Relaxed structures from a DFT study of W on Ge's site in GeSi3 (P-4m2)

They can include metastable forms and reference structures, such as a clean host or a free molecule. Learned potentials proposed many of the starting structures, and made any amorphous part.

A periodic cell (Ge11Si36W, charge +2), relaxed in r2SCAN:
48
Lattice="-3.8855 -7.7711 -5.4926 3.8855 -7.7711 5.4926 -7.7711 3.8855 5.4926" pbc="T T T"
Si -5.754 -5.911 -2.845
Si -2.004 -3.959 -1.492
Si -5.762 -3.944 -1.491
Si -5.834 -7.76 -1.395
Si -1.938 -7.761 -1.401
Si -1.911 -11.674 -1.333
Ge -3.886 -11.645 0.014
Ge -7.778 -7.751 0.01
Ge -3.88 -7.746 -0.012
Ge -7.66 -3.895 0.001
Ge -3.88 -3.894 -0.013
Si 0.004 -14.062 1.098
Si -3.847 -9.689 1.373
Si 0.026 -9.708 1.427
Si -7.757 -5.825 1.412
Si -3.889 -5.821 1.4
Si -0.023 -5.746 1.394
Si -3.889 -1.955 1.394
Si -7.757 -1.945 1.392
Si -0.011 -1.929 1.618
Si -9.772 -2.047 2.613
Si -1.924 -9.722 2.741
Si -5.8 -9.623 2.682
Si -1.954 -5.814 2.748
Si -5.827 -1.943 2.745
Si 1.993 -9.718 2.817
Si -9.643 -5.849 2.821
Si -5.821 -5.813 2.759
Si -2.021 -1.963 2.826
Si -5.824 -7.752 4.102
Si -1.962 -7.768 4.067
Si -5.832 -3.874 4.093
Si -1.959 -3.917 4.133
Si -5.805 0.007 4.074
Si -5.743 -11.465 4.15
Si 1.839 -7.599 4.173
W -7.774 3.178 5.034
Ge -7.806 0.098 5.378
Ge -7.725 -7.906 5.537
Ge -3.886 -7.769 5.498
Ge -7.764 -3.857 5.495
Ge -3.905 -3.877 5.514
Ge -0.114 -7.737 5.578
Si -3.897 -5.817 6.904
Si -3.883 -1.929 6.887
Si -0.018 -5.766 6.964
Si -5.836 -1.854 8.195
Si -2.016 -5.794 8.307

A periodic cell (Ge11Si36W, atomic moments summing to 1.6 μB), relaxed in r2SCAN:
48
Lattice="-3.8855 -7.7711 -5.4926 3.8855 -7.7711 5.4926 -7.7711 3.8855 5.4926" pbc="T T T"
W -3.884 -7.763 -5.464
Si -5.843 -5.817 -2.724
Si -1.937 -11.671 -1.408
Si -5.829 -7.771 -1.403
Si -1.939 -7.767 -1.414
Si -5.837 -3.877 -1.391
Si -1.949 -3.87 -1.396
Ge -3.875 -11.66 -0.003
Ge -3.878 -7.761 -0.01
Ge -7.778 -3.884 0.019
Ge -3.888 -3.881 0.012
Si -3.872 -9.709 1.378
Si -0.005 -9.715 1.388
Si -7.773 -5.837 1.401
Si -3.884 -5.83 1.399
Si -0.005 -5.826 1.388
Si -0.003 -1.986 1.446
Si -7.774 -1.934 1.398
Si -3.885 -1.94 1.403
Si 0.001 -13.545 1.451
Si -5.815 -9.702 2.715
Si -1.942 -9.719 2.742
Si -5.828 -5.829 2.744
Si -1.941 -5.827 2.745
Si -5.831 -1.944 2.741
Si -9.7 -5.839 2.762
Si -1.961 -1.958 2.773
Si -9.697 -1.923 2.761
Si -5.814 -11.657 4.049
Si -5.82 -7.779 4.068
Si -1.94 -7.777 4.075
Si 1.929 -7.774 4.05
Si -5.828 -3.887 4.084
Si -1.951 -3.901 4.106
Si -5.826 0.001 4.069
Ge -7.762 -7.775 5.466
Ge -3.881 -7.777 5.479
Ge 0 -7.777 5.49
Ge -7.775 -3.883 5.485
Ge -3.894 -3.897 5.504
Ge -7.769 0.009 5.467
Ge -3.89 0.002 5.484
Si -3.889 -5.846 6.886
Si 0.009 -5.832 6.881
Si -3.886 -1.939 6.879
Si -5.836 -5.851 8.217
Si -1.935 -5.844 8.212
Si -5.832 -1.926 8.212

A periodic cell (Ge11Si36W, charge -2), relaxed in r2SCAN:
48
Lattice="-3.8855 -7.7711 -5.4926 3.8855 -7.7711 5.4926 -7.7711 3.8855 5.4926" pbc="T T T"
Si -1.96 -9.728 -2.74
Si -5.831 -5.815 -2.732
Si -1.951 -5.797 -2.744
Si -1.942 -11.674 -1.426
Si -5.845 -7.766 -1.411
Si -1.938 -7.761 -1.436
Si -5.853 -3.882 -1.388
Si -1.936 -3.867 -1.416
Ge -0.014 -11.7 -0.01
Ge -3.877 -7.759 -0.028
Ge -0.024 -7.769 0
Ge -7.804 -3.876 0.003
Ge -3.881 -3.873 -0.006
Ge -0.008 -3.84 -0.007
Si -0.004 -13.64 1.411
Si -3.885 -9.701 1.364
Si -0.016 -9.737 1.359
Si -7.794 -5.829 1.398
Si -3.892 -5.826 1.391
Si -0.014 -5.807 1.359
Si -7.791 -1.935 1.396
Si -3.885 -1.937 1.4
Si -0.009 -1.883 1.396
Si -5.818 -9.719 2.717
Si -1.948 -9.722 2.737
Si 1.91 -9.738 2.712
Si -5.845 -5.836 2.739
Si -1.943 -5.829 2.742
Si 1.91 -5.822 2.713
Si -5.84 -1.937 2.736
Si -1.943 -1.957 2.762
Si 1.932 -7.784 4.04
Si -5.866 -11.661 4.076
Si -5.852 -7.787 4.061
Si -1.952 -7.781 4.08
Si -5.849 -3.886 4.078
Si -1.97 -3.895 4.101
Si -5.842 0.009 4.065
Ge -3.906 -7.775 5.472
Ge 0.007 -7.78 5.469
W 3.851 -7.757 5.464
Ge -3.91 -3.903 5.505
Ge 0.004 -3.897 5.481
Ge -3.901 0.001 5.486
Si -3.9 -5.85 6.892
Si 0.006 -5.846 6.875
Si -3.902 -1.94 6.884
Si -1.931 -5.83 8.211

A periodic cell (Ge11Si36W, charge -1, atomic moments summing to 0.8 μB), relaxed in r2SCAN:
48
Lattice="-3.8855 -7.7711 -5.4926 3.8855 -7.7711 5.4926 -7.7711 3.8855 5.4926" pbc="T T T"
Si -5.824 -5.82 -2.74
Si -1.927 -11.67 -1.418
Si -5.826 -7.769 -1.413
Si -1.927 -7.768 -1.427
Si -5.817 -3.88 -1.404
Si -1.922 -3.877 -1.414
Ge -3.871 -11.661 -0.011
Ge -7.767 -7.768 -0.007
Ge -3.868 -7.761 -0.022
Ge -0.005 -7.774 -0.002
Ge -7.76 -3.879 -0.007
Ge -3.865 -3.877 -0.004
Si 0.013 -13.627 1.425
Si -3.869 -9.704 1.372
Si 0.001 -9.727 1.37
Si -7.767 -5.826 1.392
Si -3.879 -5.826 1.391
Si 0 -5.824 1.369
Si -7.764 -1.939 1.39
Si -3.878 -1.936 1.391
Si 0.005 -1.915 1.419
Si -5.808 -9.7 2.719
Si -1.933 -9.716 2.736
Si -5.826 -5.831 2.742
Si -1.933 -5.829 2.738
Si -9.691 -1.928 2.748
Si -5.822 -1.941 2.738
Si -9.701 -5.84 2.75
Si -1.945 -1.952 2.755
Si -5.811 -11.654 4.048
Si 1.934 -7.783 4.028
Si -5.83 -7.777 4.071
Si -1.943 -7.776 4.075
Si -5.83 -3.885 4.082
Si -1.948 -3.894 4.092
Si -5.822 0.001 4.072
Ge -7.766 -7.8 5.486
Ge -3.886 -7.774 5.477
Ge 0.008 -7.774 5.468
Ge -3.889 -3.896 5.501
Ge -7.762 0.023 5.485
Si -3.881 -5.844 6.889
Si 0.016 -5.839 6.874
Si -3.883 -1.939 6.883
Si -5.836 -5.859 8.208
Si -1.921 -5.843 8.215
Si -5.839 -1.928 8.209
W -3.887 -3.882 10.953

A periodic cell (Ge11Si36W, charge +1, atomic moments summing to 1 μB), relaxed in r2SCAN:
48
Lattice="-3.8855 -7.7711 -5.4926 3.8855 -7.7711 5.4926 -7.7711 3.8855 5.4926" pbc="T T T"
Si -5.842 -5.826 -2.737
Si -1.933 -11.675 -1.395
Si -5.827 -7.782 -1.409
Si -1.935 -7.782 -1.417
Si -5.833 -3.889 -1.393
Si -1.93 -3.896 -1.396
Ge -3.874 -7.777 -0.031
Ge -7.777 -3.895 -0.005
Ge -3.874 -3.896 -0.015
W -0.011 -0.025 0
Si -0.003 -13.58 1.431
Si -3.874 -9.717 1.384
Si 0.004 -9.724 1.395
Si -7.773 -5.843 1.405
Si -3.885 -5.84 1.401
Si -0.004 -5.844 1.391
Si -3.886 -1.962 1.407
Si -0.002 -2.009 1.437
Si -7.77 -1.949 1.396
Si -5.814 -9.704 2.709
Si -1.94 -9.731 2.726
Si -9.704 -5.855 2.747
Si -5.827 -5.848 2.731
Si -1.944 -5.843 2.733
Si -5.83 -1.954 2.73
Si -9.695 -1.942 2.741
Si -1.957 -1.971 2.757
Si -5.807 -11.653 4.045
Si 1.904 -7.772 4.049
Si -5.823 -7.785 4.085
Si -1.941 -7.791 4.077
Si -5.838 -3.901 4.081
Si -1.956 -3.911 4.104
Si -5.811 -0.016 4.077
Ge -7.762 -7.787 5.481
Ge -3.879 -7.782 5.47
Ge -0.01 -7.79 5.486
Ge -7.774 -3.9 5.48
Ge -3.901 -3.908 5.48
Ge 0.005 -3.904 5.475
Ge -7.755 -0.014 5.457
Ge -3.879 -0.012 5.477
Si -3.887 -5.849 6.895
Si -0.003 -5.847 6.894
Si -3.884 -1.953 6.886
Si -5.827 -5.859 8.221
Si -1.941 -5.85 8.222
Si -5.831 -1.929 8.205

A periodic cell (Ge11Si36W, charge +1, atomic moments summing to 2.1 μB), relaxed in r2SCAN:
48
Lattice="-3.8855 -7.7711 -5.4926 3.8855 -7.7711 5.4926 -7.7711 3.8855 5.4926" pbc="T T T"
W -3.885 -7.763 -5.464
Si -5.841 -5.817 -2.729
Si -1.936 -11.665 -1.398
Si -5.83 -7.77 -1.397
Si -1.934 -7.765 -1.411
Si -5.838 -3.879 -1.387
Si -1.942 -3.874 -1.392
Ge -3.872 -7.766 -0.025
Ge -7.778 -3.882 0.008
Ge -3.884 -3.878 -0.006
Si 0 -13.539 1.449
Si -3.871 -9.707 1.39
Si -0.003 -9.712 1.394
Si -7.776 -5.835 1.411
Si -3.882 -5.827 1.405
Si -0.005 -5.829 1.393
Si -0.004 -1.994 1.444
Si -7.776 -1.935 1.407
Si -3.885 -1.942 1.41
Si -5.815 -9.705 2.714
Si -1.939 -9.717 2.737
Si -5.826 -5.831 2.734
Si -1.939 -5.83 2.738
Si -5.83 -1.943 2.733
Si -9.705 -5.841 2.755
Si -1.96 -1.957 2.764
Si -9.7 -1.923 2.752
Si -5.807 -11.658 4.049
Si -5.825 -7.776 4.076
Si -1.943 -7.777 4.086
Si 1.927 -7.774 4.053
Si -5.83 -3.886 4.089
Si -1.955 -3.898 4.111
Si -5.828 -0.002 4.077
Ge -7.763 -7.766 5.469
Ge -3.885 -7.774 5.471
Ge 0.003 -7.772 5.481
Ge -7.771 -3.884 5.482
Ge -3.896 -3.899 5.493
Ge 0.006 -3.892 5.479
Ge -7.768 -0.001 5.467
Ge -3.891 -0.001 5.476
Si -3.89 -5.847 6.898
Si 0.008 -5.835 6.894
Si -3.888 -1.938 6.893
Si -5.835 -5.848 8.215
Si -1.935 -5.842 8.212
Si -5.835 -1.928 8.211

A periodic cell (Ge23Si72W, charge -1, atomic moments summing to 0.9 μB), relaxed in r2SCAN:
96
Lattice="7.7711 0 -10.9852 3.8855 11.6566 -5.4926 7.7711 3.8855 10.9852" pbc="T T T"
Si 9.709 7.772 -12.396
Si 9.715 11.658 -12.393
Si 13.597 11.653 -12.401
Ge 7.775 3.898 -10.986
Ge 7.774 7.776 -10.992
Ge 11.656 7.769 -10.997
Ge 7.774 11.653 -10.988
Ge 11.658 11.651 -10.996
Si 7.778 1.942 -9.565
Si 7.773 5.843 -9.585
Si 11.657 5.83 -9.586
Si 7.774 9.712 -9.589
Si 11.659 9.715 -9.586
Si 15.546 13.592 -9.583
Si 9.726 1.947 -8.236
Si 5.835 5.832 -8.24
Si 9.715 5.827 -8.245
Si 5.839 9.702 -8.245
Si 9.716 9.71 -8.248
Si 13.603 9.708 -8.244
Si 13.6 13.595 -8.241
Si 5.823 3.888 -6.899
Si 9.728 3.891 -6.891
Si 5.829 7.769 -6.893
Si 9.709 7.774 -6.9
Si 13.602 7.772 -6.894
Si 5.832 11.656 -6.917
Si 9.733 11.656 -6.899
Si 13.611 11.654 -6.895
Ge 3.885 3.875 -5.494
Ge 7.773 3.88 -5.501
Ge 11.664 3.89 -5.482
Ge 3.889 7.751 -5.484
Ge 7.771 7.769 -5.495
Ge 11.652 7.776 -5.502
Ge 7.782 11.647 -5.504
Ge 11.671 11.66 -5.5
Ge 15.552 11.655 -5.493
Si 3.887 1.945 -4.095
Si 7.772 1.94 -4.092
Si 3.885 5.809 -4.088
Si 7.772 5.828 -4.091
Si 11.656 5.847 -4.088
Si 3.884 9.709 -4.088
Si 7.775 9.714 -4.089
Si 11.66 9.723 -4.091
Si 15.548 9.716 -4.087
Si 11.659 13.602 -4.088
Si 15.542 13.604 -4.09
Si 1.948 1.953 -2.751
Si 5.835 9.702 -2.752
Si 9.715 9.708 -2.752
Si 9.715 13.595 -2.751
Si 5.831 1.937 -2.749
Si 1.949 5.822 -2.747
Si 5.829 5.817 -2.749
Si 9.711 5.825 -2.748
Si 13.594 5.835 -2.75
Si 13.604 9.709 -2.748
Si 13.602 13.594 -2.75
Si 17.48 13.598 -2.749
Si 1.937 3.891 -1.403
Si 5.821 3.881 -1.399
Si 9.696 3.887 -1.404
Si 13.593 3.881 -1.424
Si 5.837 7.766 -1.405
Si 9.719 7.77 -1.402
Si 13.605 7.775 -1.402
Si 9.715 11.653 -1.405
Si 13.597 11.656 -1.403
Ge 3.879 3.878 -0.001
Ge 7.76 3.882 -0.003
Ge 11.648 3.882 -0.012
Ge 7.776 7.763 0
Ge 11.662 7.764 -0.001
Ge 7.764 11.652 -0.013
Ge 11.657 11.654 0.001
Si 3.888 1.938 1.401
Si 7.773 5.825 1.409
Si 11.658 5.826 1.405
Si 7.776 9.715 1.399
Si 11.66 9.711 1.407
Si 11.661 13.601 1.409
Si 5.827 5.824 2.745
Si 9.718 5.821 2.743
Si 13.594 5.831 2.749
Si 9.716 9.706 2.746
Si 9.714 13.579 2.741
Si 5.831 3.884 4.092
Si 9.715 3.885 4.09
Si 9.712 7.766 4.092
Si 9.724 11.647 4.092
Ge 7.775 3.882 5.494
Ge 7.772 7.763 5.497
Si 7.771 5.825 6.905
W 7.772 3.888 10.974

A periodic cell (Ge23Si72W, atomic moments summing to 1.6 μB), relaxed in r2SCAN:
96
Lattice="7.7711 0 -10.9852 3.8855 11.6566 -5.4926 7.7711 3.8855 10.9852" pbc="T T T"
Si 9.711 7.765 -12.38
Si 9.713 11.655 -12.386
Si 13.596 11.652 -12.388
W 7.773 0.003 -10.983
Ge 11.658 7.769 -10.982
Ge 11.655 11.655 -10.983
Si 7.771 5.832 -9.579
Si 11.657 5.826 -9.58
Si 7.775 9.707 -9.592
Si 11.657 9.713 -9.58
Si 15.538 13.591 -9.593
Si 7.775 1.975 -9.548
Si 9.73 1.948 -8.221
Si 5.829 5.824 -8.239
Si 9.714 5.826 -8.238
Si 9.711 9.717 -8.241
Si 13.602 9.717 -8.24
Si 5.826 3.89 -6.888
Si 9.723 3.891 -6.883
Si 5.833 7.766 -6.899
Si 9.709 7.773 -6.902
Si 13.599 7.773 -6.9
Si 5.861 11.655 -6.926
Si 9.726 11.658 -6.896
Si 13.605 11.658 -6.895
Ge 3.887 0 -5.49
Ge 7.773 3.884 -5.49
Ge 11.665 3.89 -5.485
Ge 7.772 7.769 -5.492
Ge 11.652 7.778 -5.504
Ge 7.787 11.656 -5.484
Ge 11.664 11.657 -5.49
Ge 15.546 11.652 -5.491
Si 3.891 1.95 -4.098
Si 7.773 1.94 -4.087
Si 3.886 5.824 -4.087
Si 7.774 5.826 -4.089
Si 11.653 5.841 -4.098
Si 3.888 9.684 -4.058
Si 7.774 9.708 -4.088
Si 11.659 9.712 -4.091
Si 15.544 9.708 -4.089
Si 11.657 13.599 -4.088
Si 15.543 13.594 -4.09
Si 13.595 5.844 -2.761
Si 5.828 1.944 -2.747
Si 9.717 1.943 -2.746
Si 1.944 5.83 -2.745
Si 5.831 5.831 -2.746
Si 9.717 5.83 -2.745
Si 5.843 9.703 -2.732
Si 9.716 9.711 -2.747
Si 13.601 9.715 -2.747
Si 13.601 13.6 -2.747
Si 17.473 13.592 -2.733
Si 1.945 3.887 -1.405
Si 5.825 3.887 -1.405
Si 9.703 3.886 -1.403
Si 13.569 3.888 -1.433
Si 5.838 7.763 -1.388
Si 9.718 7.771 -1.399
Si 13.598 7.774 -1.405
Si 9.712 11.654 -1.406
Si 13.599 11.657 -1.406
Ge 3.885 3.885 0
Ge 7.764 3.885 0.003
Ge 11.643 3.885 0.008
Ge 7.78 7.765 0.01
Ge 11.66 7.772 0.003
Ge 15.542 7.784 -0.009
Ge 7.767 11.65 -0.005
Ge 11.656 11.655 -0.005
Ge 15.54 11.651 -0.003
Si 3.887 1.944 1.405
Si 7.774 5.823 1.41
Si 11.656 5.83 1.405
Si 7.775 9.712 1.404
Si 11.658 9.715 1.403
Si 11.657 13.594 1.399
Si 5.829 1.943 2.747
Si 5.829 5.827 2.748
Si 9.717 9.715 2.748
Si 9.709 13.589 2.731
Si 13.605 13.584 2.733
Si 9.717 5.826 2.751
Si 13.587 5.833 2.761
Si 5.832 3.885 4.091
Si 9.717 3.884 4.091
Si 9.714 7.771 4.088
Si 9.714 11.657 4.087
Ge 7.775 3.884 5.495
Ge 7.77 7.769 5.489
Ge 11.655 7.775 5.491
Ge 11.659 11.646 5.484
Si 7.773 5.83 6.892
Si 9.721 5.841 8.226

A periodic cell (Ge23Si72W, charge -1, atomic moments summing to 0.8 μB), relaxed in r2SCAN:
96
Lattice="7.7711 0 -10.9852 3.8855 11.6566 -5.4926 7.7711 3.8855 10.9852" pbc="T T T"
Si 9.706 7.768 -12.391
Si 13.594 11.65 -12.402
Si 9.711 11.653 -12.399
Ge 7.771 3.893 -10.97
Ge 7.774 7.774 -10.987
Ge 11.658 7.766 -10.993
Ge 7.778 11.656 -10.983
Ge 11.653 11.654 -10.995
Si 7.774 1.939 -9.561
Si 7.77 5.842 -9.585
Si 11.656 5.824 -9.585
Si 7.773 9.709 -9.59
Si 11.658 9.71 -9.59
Si 15.545 13.584 -9.59
Si 9.727 1.947 -8.236
Si 5.831 5.827 -8.24
Si 9.713 5.827 -8.241
Si 5.837 9.701 -8.244
Si 9.716 9.72 -8.246
Si 13.602 9.716 -8.243
Si 5.824 3.885 -6.899
Si 9.729 3.885 -6.891
Si 5.825 7.764 -6.897
Si 9.709 7.775 -6.906
Si 13.601 7.772 -6.899
Si 5.828 11.656 -6.918
Si 9.737 11.657 -6.895
Si 13.616 11.658 -6.896
Ge 3.889 3.882 -5.497
Ge 7.774 3.883 -5.5
Ge 11.665 3.889 -5.48
Ge 3.89 7.761 -5.48
Ge 7.769 7.77 -5.498
Ge 11.651 7.776 -5.505
W 3.889 11.656 -5.49
Ge 7.784 11.656 -5.507
Ge 11.675 11.655 -5.495
Ge 15.557 11.652 -5.492
Si 3.887 1.949 -4.099
Si 7.774 1.938 -4.095
Si 3.884 5.811 -4.093
Si 7.773 5.825 -4.094
Si 11.66 5.843 -4.092
Si 3.887 9.713 -4.073
Si 7.779 9.714 -4.097
Si 11.663 9.712 -4.092
Si 15.544 9.709 -4.089
Si 11.658 13.597 -4.09
Si 15.54 13.599 -4.096
Si 5.83 1.939 -2.752
Si 1.952 1.952 -2.752
Si 5.828 5.826 -2.752
Si 9.717 9.711 -2.751
Si 13.603 13.599 -2.75
Si 9.717 1.944 -2.749
Si 1.947 5.824 -2.746
Si 9.715 5.826 -2.747
Si 13.596 5.841 -2.748
Si 5.843 9.701 -2.749
Si 13.602 9.711 -2.743
Si 17.475 13.591 -2.747
Si 1.933 3.887 -1.403
Si 5.815 3.883 -1.408
Si 9.693 3.885 -1.4
Si 13.604 3.887 -1.422
Si 5.84 7.765 -1.402
Si 9.718 7.769 -1.403
Si 13.605 7.774 -1.398
Si 9.713 11.654 -1.406
Si 13.602 11.657 -1.405
Ge 3.875 3.882 -0.003
Ge 7.752 3.883 -0.002
Ge 11.647 3.882 -0.015
Ge 7.776 7.764 0.005
Ge 11.661 7.769 0.003
Ge 7.761 11.647 -0.012
Ge 11.657 11.657 -0.003
Si 3.889 1.938 1.398
Si 7.773 5.821 1.407
Si 11.654 5.82 1.398
Si 7.777 9.71 1.401
Si 11.658 9.713 1.402
Si 11.658 13.594 1.407
Si 5.827 1.942 2.743
Si 5.829 5.825 2.747
Si 9.718 5.821 2.746
Si 13.589 5.832 2.747
Si 9.718 9.714 2.75
Si 9.71 13.59 2.742
Si 5.834 3.883 4.094
Si 9.718 3.881 4.093
Si 9.716 7.766 4.085
Si 9.726 11.653 4.09
Ge 7.777 3.885 5.501
Ge 7.774 7.766 5.49
Si 7.773 5.829 6.902

A periodic cell (Ge11Si36W, net moment 2 μB), relaxed in HSE06:
48
Lattice="-3.8855 -7.7711 -5.4926 3.8855 -7.7711 5.4926 -7.7711 3.8855 5.4926" pbc="T T T"
W -3.884 -7.763 -5.464
Si -5.843 -5.817 -2.724
Si -1.937 -11.671 -1.408
Si -5.829 -7.771 -1.403
Si -1.939 -7.767 -1.414
Si -5.837 -3.877 -1.391
Si -1.949 -3.87 -1.396
Ge -3.875 -11.66 -0.003
Ge -3.878 -7.761 -0.01
Ge -7.778 -3.884 0.019
Ge -3.888 -3.881 0.012
Si -3.872 -9.709 1.378
Si -0.005 -9.715 1.388
Si -7.773 -5.837 1.401
Si -3.884 -5.83 1.399
Si -0.005 -5.826 1.388
Si -0.003 -1.986 1.446
Si -7.774 -1.934 1.398
Si -3.885 -1.94 1.403
Si 0.001 -13.545 1.451
Si -5.815 -9.702 2.715
Si -1.942 -9.719 2.742
Si -5.828 -5.829 2.744
Si -1.941 -5.827 2.745
Si -5.831 -1.944 2.741
Si -9.7 -5.839 2.762
Si -1.961 -1.958 2.773
Si -9.697 -1.923 2.761
Si -5.814 -11.657 4.049
Si -5.82 -7.779 4.068
Si -1.94 -7.777 4.075
Si 1.929 -7.774 4.05
Si -5.828 -3.887 4.084
Si -1.951 -3.901 4.106
Si -5.826 0.001 4.069
Ge -7.762 -7.775 5.466
Ge -3.881 -7.777 5.479
Ge 0 -7.777 5.49
Ge -7.775 -3.883 5.485
Ge -3.894 -3.897 5.504
Ge -7.769 0.009 5.467
Ge -3.89 0.002 5.484
Si -3.889 -5.846 6.886
Si 0.009 -5.832 6.881
Si -3.886 -1.939 6.879
Si -5.836 -5.851 8.217
Si -1.935 -5.844 8.212
Si -5.832 -1.926 8.212

A periodic cell (Ge11Si36W, charge -1, net moment 1 μB), relaxed in HSE06:
48
Lattice="-3.8855 -7.7711 -5.4926 3.8855 -7.7711 5.4926 -7.7711 3.8855 5.4926" pbc="T T T"
Si -5.826 -5.817 -2.747
Si -1.926 -11.67 -1.407
Si -5.818 -7.767 -1.419
Si -1.928 -7.765 -1.43
Si -5.823 -3.881 -1.401
Si -1.916 -3.877 -1.403
Ge -7.758 -7.774 -0.008
Ge -3.866 -7.762 -0.022
Ge -0.004 -7.77 -0.004
Ge -7.766 -3.881 -0.008
Ge -3.868 -3.882 -0.008
Si 0.016 -13.647 1.429
Si -3.87 -9.7 1.377
Si 0.003 -9.732 1.362
Si -7.771 -5.83 1.389
Si -3.878 -5.828 1.391
Si 0.006 -5.815 1.364
Si -7.766 -1.939 1.387
Si -3.876 -1.942 1.389
Si 0.008 -1.896 1.423
Si -5.812 -9.699 2.723
Si -1.929 -9.717 2.735
Si -5.828 -5.835 2.738
Si -1.929 -5.831 2.733
Si -9.69 -1.922 2.749
Si -5.822 -1.937 2.735
Si -9.701 -5.842 2.754
Si -1.943 -1.952 2.753
Si 1.933 -7.787 4.027
Si -5.818 -11.653 4.05
Si -5.829 -7.776 4.079
Si -1.939 -7.775 4.077
Si -5.832 -3.885 4.076
Si -1.953 -3.896 4.089
Si -5.816 0.003 4.077
Ge -7.765 -7.819 5.493
Ge -3.882 -7.771 5.479
Ge 0.01 -7.778 5.47
Ge -3.892 -3.895 5.497
Ge 0.007 -3.885 5.484
Ge -7.755 0.042 5.491
Si -3.883 -5.839 6.888
Si 0.009 -5.839 6.871
Si -3.884 -1.943 6.885
Si -5.837 -5.863 8.208
Si -1.925 -5.84 8.218
Si -5.838 -1.928 8.216
W -3.895 -3.882 10.938

A periodic cell (Ge11Si36W, charge -2), relaxed in HSE06:
48
Lattice="-3.8855 -7.7711 -5.4926 3.8855 -7.7711 5.4926 -7.7711 3.8855 5.4926" pbc="T T T"
Si -1.958 -9.734 -2.738
Si -5.832 -5.815 -2.741
Si -1.949 -5.791 -2.741
Si -1.938 -11.675 -1.412
Si -5.836 -7.766 -1.417
Si -1.945 -7.761 -1.441
Si -5.85 -3.883 -1.393
Si -1.933 -3.867 -1.402
Ge -0.007 -11.716 -0.004
Ge -3.877 -7.761 -0.025
Ge -0.031 -7.77 -0.002
Ge -7.799 -3.875 -0.004
Ge -3.885 -3.876 -0.004
Ge -0.003 -3.824 0.001
Si 0.002 -13.66 1.413
Si -3.888 -9.7 1.37
Si -0.012 -9.743 1.352
Si -7.796 -5.827 1.392
Si -3.896 -5.827 1.392
Si -0.009 -5.802 1.352
Si -7.792 -1.938 1.393
Si -3.885 -1.941 1.403
Si -0.002 -1.861 1.397
Si -5.823 -9.719 2.722
Si -1.944 -9.72 2.732
Si 1.91 -9.742 2.714
Si -5.85 -5.838 2.74
Si -1.942 -5.83 2.734
Si 1.912 -5.819 2.715
Si -5.842 -1.934 2.737
Si -1.937 -1.959 2.758
Si 1.918 -7.785 4.035
Si -5.867 -11.66 4.081
Si -5.845 -7.787 4.07
Si -1.949 -7.779 4.079
Si -5.853 -3.886 4.079
Si -1.972 -3.897 4.098
Si -5.838 0.01 4.074
W 3.837 -7.753 5.442
Ge -3.899 -7.774 5.476
Ge 0.002 -7.783 5.476
Ge -3.911 -3.902 5.5
Ge -0.003 -3.893 5.485
Ge -3.891 0 5.483
Si -3.902 -5.846 6.89
Si -0.001 -5.845 6.875
Si -3.902 -1.941 6.881
Si -1.936 -5.828 8.216

A periodic cell (Ge11Si36W, charge +2), relaxed in HSE06:
48
Lattice="-3.8855 -7.7711 -5.4926 3.8855 -7.7711 5.4926 -7.7711 3.8855 5.4926" pbc="T T T"
Si -5.758 -5.926 -2.849
Si -5.761 -3.956 -1.499
Si -2.025 -3.973 -1.502
Si -5.829 -7.767 -1.391
Si -1.939 -7.761 -1.388
Si -1.914 -11.664 -1.332
Ge -3.891 -11.636 0.012
Ge -7.777 -7.757 0.003
Ge -3.882 -7.751 -0.002
Ge -7.654 -3.904 0.004
Ge -3.89 -3.902 -0.009
Si 0.001 -14.051 1.102
Si -3.846 -9.691 1.38
Si 0.033 -9.713 1.441
Si -7.755 -5.835 1.405
Si -3.891 -5.826 1.405
Si -0.019 -5.733 1.392
Si -3.898 -1.959 1.388
Si -7.753 -1.943 1.378
Si -0.012 -1.924 1.614
Si -9.766 -2.064 2.603
Si -5.805 -9.622 2.684
Si -1.951 -5.81 2.744
Si -5.831 -1.949 2.743
Si -1.924 -9.723 2.751
Si -9.64 -5.84 2.817
Si -5.825 -5.809 2.759
Si -2.029 -1.961 2.817
Si -1.948 -7.763 4.068
Si -5.819 -7.748 4.098
Si -5.827 -3.874 4.099
Si -1.957 -3.913 4.127
Si -5.812 -0.003 4.078
Si -5.739 -11.462 4.155
Si 1.837 -7.587 4.172
W -7.774 3.18 5.029
Ge -7.824 0.109 5.362
Ge -7.721 -7.907 5.532
Ge -3.878 -7.766 5.491
Ge -7.759 -3.858 5.504
Ge -3.898 -3.881 5.511
Ge -0.11 -7.726 5.596
Si -3.893 -5.819 6.902
Si -3.878 -1.934 6.877
Si -0.028 -5.746 6.973
Si -5.827 -1.841 8.19
Si -5.768 -5.834 8.32
Si -2.025 -5.798 8.322

A periodic cell (Ge11Si36W, net moment 2 μB), relaxed in DD-RSH-CAM:
48
Lattice="-3.8855 -7.7711 -5.4926 3.8855 -7.7711 5.4926 -7.7711 3.8855 5.4926" pbc="T T T"
W -3.886 -7.76 -5.458
Si -5.846 -5.821 -2.73
Si -1.946 -11.667 -1.409
Si -5.823 -7.77 -1.406
Si -1.936 -7.763 -1.419
Si -5.845 -3.883 -1.394
Si -1.947 -3.871 -1.399
Ge -3.872 -7.763 -0.007
Ge -0.003 -7.773 0
Ge -7.793 -3.881 0.013
Ge -3.889 -3.885 0.006
Si -3.874 -9.705 1.39
Si -0.002 -9.729 1.389
Si -7.775 -5.833 1.401
Si -3.881 -5.829 1.404
Si 0.002 -5.818 1.386
Si -0.003 -1.974 1.445
Si -7.772 -1.933 1.4
Si -3.883 -1.944 1.401
Si 0.001 -13.556 1.453
Si -5.82 -9.703 2.723
Si -1.938 -9.722 2.744
Si -5.83 -5.832 2.74
Si -1.934 -5.827 2.743
Si -5.828 -1.942 2.74
Si -9.703 -5.836 2.76
Si -1.959 -1.953 2.767
Si -9.696 -1.923 2.757
Si -5.833 -11.656 4.049
Si -5.813 -7.777 4.069
Si -1.93 -7.776 4.073
Si 1.946 -7.776 4.051
Si -5.835 -3.888 4.075
Si -1.959 -3.897 4.096
Si -5.815 0.002 4.068
Ge -7.765 -7.789 5.461
Ge -3.873 -7.774 5.48
Ge 0.015 -7.778 5.488
Ge -3.9 -3.898 5.499
Ge -0.002 -3.884 5.492
Ge -7.765 0.02 5.463
Ge -3.882 -0.003 5.491
Si -3.892 -5.842 6.89
Si 0.001 -5.833 6.883
Si -3.888 -1.947 6.887
Si -5.835 -5.85 8.22
Si -1.941 -5.84 8.217
Si -5.832 -1.928 8.22
